Relaxed crystal structures

Cu2CdGeO4 (I-42m), relaxed in r2SCAN+rVV10:
{"group": "I-42m", "cell": {"a": 4.816, "c": 8.644}, "sites": [["Cd", "2a", 0, 0, 0], ["Ge", "2b", 0, 0, 0.5], ["Cu", "4d", 0, 0.5, 0.25], ["O", "8i", 0.2889, 0.2889, 0.1194]]}

Cd(OH)Cl (P-3m1), relaxed in r2SCAN+rVV10:
{"group": "P-3m1", "cell": {"a": 3.648, "c": 10.472}, "sites": [["Cd", "2c", 0, 0, 0.2107], ["O", "2d", "1/3", "2/3", 0.1111], ["H", "2d", "1/3", "2/3", 0.0187], ["Cl", "2d", "1/3", "2/3", 0.6438]]}

CdCl2 (P-3m1), relaxed in r2SCAN+rVV10:
{"group": "P-3m1", "cell": {"a": 3.829, "c": 5.827}, "sites": [["Cd", "1a", 0, 0, 0], ["Cl", "2d", "1/3", "2/3", 0.2469]]}

Cd(OH)F (Pnma), relaxed in r2SCAN+rVV10:
{"group": "Pnma", "cell": {"a": 11.21, "b": 3.478, "c": 4.812}, "sites": [["Cd", "4c", 0.87, 0.25, 0.0315], ["O", "4c", 0.0576, 0.25, 0.2116], ["H", "4c", 0.0824, 0.25, 0.4046], ["F", "4c", 0.193, 0.25, 0.6938]]}

CuCd(OH)Cl2 (P-3m1), relaxed in r2SCAN+rVV10:
{"group": "P-3m1", "cell": {"a": 3.681, "c": 17}, "sites": [["Cu", "2d", "1/3", "2/3", 0.0423], ["Cl", "2d", "1/3", "2/3", 0.9002], ["H", "2c", 0, 0, 0.2068], ["O", "2c", 0, 0, 0.2634], ["Cd", "2d", "1/3", "2/3", 0.6767], ["Cl", "2d", "1/3", "2/3", 0.4118]]}

(H3O)CdCl2F (P-3m1), relaxed in r2SCAN+rVV10:
{"group": "P-3m1", "cell": {"a": 3.965, "c": 16.343}, "sites": [["Cd", "2c", 0, 0, 0.172], ["Cl", "2d", "1/3", "2/3", 0.0883], ["Cl", "2d", "1/3", "2/3", 0.745], ["O", "2c", 0, 0, 0.3998], ["H", "6i", 0.1405, 0.8595, 0.4211], ["F", "2d", "1/3", "2/3", 0.4489]]}

(H3O)CdCl2F (P-3m1), relaxed in r2SCAN+rVV10:
{"group": "P-3m1", "cell": {"a": 3.977, "c": 16.265}, "sites": [["Cd", "1a", 0, 0, 0], ["Cd", "1b", 0, 0, 0.5], ["Cl", "2d", "1/3", "2/3", 0.0831], ["Cl", "2d", "1/3", "2/3", 0.4165], ["O", "2c", 0, 0, 0.2278], ["H", "6i", 0.8598, 0.1402, 0.2489], ["F", "2d", "1/3", "2/3", 0.7248]]}

CdCl2·H2O (C2/m), relaxed in r2SCAN+rVV10:
{"group": "C2/m", "cell": {"a": 6.754, "b": 3.901, "c": 30.429, "beta": 89.94}, "sites": [["Cd", "2a", 0, 0, 0], ["Cd", "4i", 0.3343, 0, 0.3122], ["Cd", "2c", 0, 0, 0.5], ["Cl", "4i", 0.3339, 0, 0.0463], ["Cl", "4i", 0.6682, 0, 0.2664], ["Cl", "4i", 0.0007, 0, 0.3582], ["Cl", "4i", 0.3336, 0, 0.454], ["O", "4i", 0.0163, 0, 0.1412], ["O", "4i", 0.3246, 0, 0.1855], ["H", "4i", 0.148, 0, 0.1589], ["H", "4i", 0.0527, 0, 0.1108], ["H", "8j", 0.3969, 0.1944, 0.1732]]}

(H3O)Cd(HCl)Cl2F (C2/m), relaxed in r2SCAN+rVV10:
{"group": "C2/m", "cell": {"a": 6.834, "b": 4, "c": 22.409, "beta": 91.22}, "sites": [["Cd", "4i", 0.0075, 0, 0.1253], ["Cl", "4i", 0.3364, 0, 0.0644], ["Cl", "4i", 0.6783, 0, 0.1857], ["Cl", "4i", 0.6639, 0, 0.4336], ["O", "4i", 0.0216, 0, 0.2914], ["F", "4i", 0.3592, 0, 0.3265], ["H", "4i", 0.1626, 0, 0.3078], ["H", "8j", -0.0478, 0.2082, 0.3068], ["H", "4i", 0.4899, 0, 0.4101]]}

(H3O)Cd(HCl)BrClF (C2/m), relaxed in r2SCAN+rVV10:
{"group": "C2/m", "cell": {"a": 6.927, "b": 4.052, "c": 22.631, "beta": 91.27}, "sites": [["Cd", "4i", 0.0089, 0, 0.1374], ["Br", "4i", 0.3373, 0, 0.0693], ["Cl", "4i", 0.6799, 0, 0.1962], ["Cl", "4i", 0.6638, 0, 0.4349], ["O", "4i", 0.0227, 0, 0.2986], ["F", "4i", 0.3601, 0, 0.3302], ["H", "4i", 0.1627, 0, 0.314], ["H", "8j", -0.0464, 0.2068, 0.3129], ["H", "4i", 0.4924, 0, 0.4113]]}

(H3O)CdI2Cl (P-3m1), relaxed in r2SCAN+rVV10:
{"group": "P-3m1", "cell": {"a": 4.364, "c": 20.873}, "sites": [["Cd", "1a", 0, 0, 0], ["Cd", "1b", 0, 0, 0.5], ["I", "2d", "1/3", "2/3", 0.0797], ["I", "2d", "1/3", "2/3", 0.4201], ["O", "2c", 0, 0, 0.205], ["H", "6i", 0.8763, 0.1237, 0.2252], ["Cl", "2d", "1/3", "2/3", 0.7293]]}

(H3O)Cd(HCl)I2Cl (C2/m), relaxed in r2SCAN+rVV10:
{"group": "C2/m", "cell": {"a": 7.509, "b": 4.364, "c": 26.708, "beta": 90.26}, "sites": [["Cd", "4i", 0.002, 0, 0.1267], ["I", "4i", 0.3341, 0, 0.064], ["I", "4i", 0.6699, 0, 0.1892], ["Cl", "4i", 0.3418, 0, 0.3397], ["Cl", "4i", 0.6619, 0, 0.4478], ["O", "4i", 0.0063, 0, 0.288], ["H", "4i", 0.1307, 0, 0.3039], ["H", "8j", -0.0555, 0.1856, 0.3039], ["H", "4i", 0.499, 0, 0.4328]]}

(H3O)3Cd3(HCl)3I6ClF2 (Cm), relaxed in r2SCAN+rVV10:
{"group": "Cm", "cell": {"a": 7.293, "b": 4.264, "c": 37.659, "beta": 91.26}, "sites": [["Cd", "2a", 0, 0, 0], ["Cd", "2a", 0.0185, 0, 0.1835], ["Cd", "2a", 0.9814, 0, 0.8165], ["I", "2a", 0.6717, 0, 0.0458], ["I", "2a", 0.3283, 0, 0.9543], ["I", "2a", 0.3469, 0, 0.1378], ["I", "2a", 0.653, 0, 0.8623], ["I", "2a", 0.6902, 0, 0.2292], ["I", "2a", 0.3097, 0, 0.7709], ["O", "2a", 0.0349, 0, 0.3013], ["H", "2a", 0.1632, 0, 0.313], ["H", "4b", 0.9732, 0.1887, 0.3131], ["Cl", "2a", 0.375, 0, 0.3406], ["H", "2a", 0.5402, 0, 0.4077], ["Cl", "2a", 0.7075, 0, 0.4192], ["O", "2a", 0.9667, 0, 0.6986], ["H", "2a", 0.8313, 0, 0.6913], ["H", "4b", 0.0345, 0.2008, 0.6924], ["F", "2a", 0.6299, 0, 0.6866], ["H", "2a", 0.4943, 0, 0.6404], ["Cl", "2a", 0.3298, 0, 0.6268], ["O", "2a", 1.0175, 0, 0.5675], ["H", "2a", 0.8816, 0, 0.5605], ["H", "4b", 0.0844, 0.2008, 0.5609], ["F", "2a", 0.68, 0, 0.5553], ["H", "2a", 0.5453, 0, 0.5093], ["Cl", "2a", 0.383, 0, 0.4947]]}

(H3O)3Cd3(HCl)3I6ClF2 (Cm), relaxed in r2SCAN:
{"group": "Cm", "cell": {"a": 7.345, "b": 4.289, "c": 39.672, "beta": 91.74}, "sites": [["Cd", "2a", 0, 0, 0], ["Cd", "2a", 0.0292, 0, 0.1823], ["Cd", "2a", 0.9707, 0, 0.8177], ["I", "2a", 0.6739, 0, 0.0435], ["I", "2a", 0.3261, 0, 0.9565], ["I", "2a", 0.3553, 0, 0.1388], ["I", "2a", 0.6447, 0, 0.8612], ["I", "2a", 0.7031, 0, 0.2257], ["I", "2a", 0.2969, 0, 0.7743], ["O", "2a", 0.0517, 0, 0.3014], ["H", "2a", 0.1797, 0, 0.3126], ["H", "4b", 0.9909, 0.1876, 0.3126], ["Cl", "2a", 0.393, 0, 0.3383], ["H", "2a", 0.5475, 0, 0.4078], ["Cl", "2a", 0.715, 0, 0.418], ["O", "2a", 0.9495, 0, 0.6993], ["H", "2a", 0.8145, 0, 0.6924], ["H", "4b", 0.0163, 0.1996, 0.6933], ["F", "2a", 0.6128, 0, 0.6879], ["H", "2a", 0.4834, 0, 0.6427], ["Cl", "2a", 0.3241, 0, 0.628], ["O", "2a", 0.0171, 0, 0.5666], ["H", "2a", 0.8818, 0, 0.56], ["H", "4b", 0.0833, 0.1997, 0.5604], ["F", "2a", 0.6798, 0, 0.5551], ["H", "2a", 0.5511, 0, 0.5102], ["Cl", "2a", 0.3934, 0, 0.4949]]}
